TiNbCu6 (P4/mmm)

This crystal was built from TiNbAl6 (P4/mmm; itself a constructed crystal) by replacing Al by Cu.

r2SCAN: meta-GGA DFT, gave the structure
HSE06: hybrid DFT, relaxed for itself
PBEsol: plane-wave DFT, relaxed for itself
SevenNet-0: machine-learned potential, relaxed for itself

Computing times, on virtual CPUs of a shared AMD EPYC server
Method | k-points | One run
r2SCAN | 10×10×5 | 49 s on 1 CPU
PBEsol | 10×10×5 | 50 s on 1 CPU
r2SCAN+rVV10 | 10×10×5 | 30 s on 1 CPU
HSE06 | 8×8×4 | 54 s on 6 CPUs
SevenNet-0 | n/a | under 1 s on 1 CPU
One run is the wall time to compute the 8-atom cell from scratch, at fixed geometry with those k-points, plus any analysis of its bands, orbitals and charges, which differs between methods.

The cell's proportions changed by 58% as it relaxed. A machine-learned potential finds that this structure, once disturbed, distorts and gains at least 14 meV per atom. HSE06 tends to make a metal's bands too wide and its moments too large, so a GGA is often nearer to measurement. The density of states is a broadened average over interpolated bands, and can be 20% or more from the value at the Fermi level itself.

Property | r2SCAN | HSE06 | PBEsol | SevenNet-0
Formation energy (eV/atom) | 0.007 | 0.077 | −0.001 | 0.011
Volume per atom (Å³) | 12.86 | 13.11 | 12.68 | 13.35
Bulk modulus (GPa) | n/a | 152 | 172 | 149
Density of states at E_F (states/eV per atom) | 0.52 | 0.45 | 0.54 | n/a
Shear modulus (GPa) | n/a | 45 | 51 | 28
Debye temperature from elasticity (K) | n/a | 333 | 353 | 263
Highest phonon at Γ (cm⁻¹) | n/a | 257 | 270 | 215

It has no band gap in r2SCAN, and the states at the Fermi level are mainly Ti d, Nb d and Cu d. It has none in HSE06 either.

At 0 K, PBEsol finds it unstable, with imaginary vibration at the zone centre (down to 67i cm⁻¹).

{"space_group": "P4/mmm (No. 123)", "abc_angstrom": [4.17, 4.17, 5.917], "angles": [90, 90, 90], "sites": [["Cu", "1b", 0, 0, 0.5], ["Cu", "1c", 0.5, 0.5, 0], ["Cu", "4i", 0, 0.5, 0.2446], ["Ti", "1a", 0, 0, 0], ["Nb", "1d", 0.5, 0.5, 0.5]]}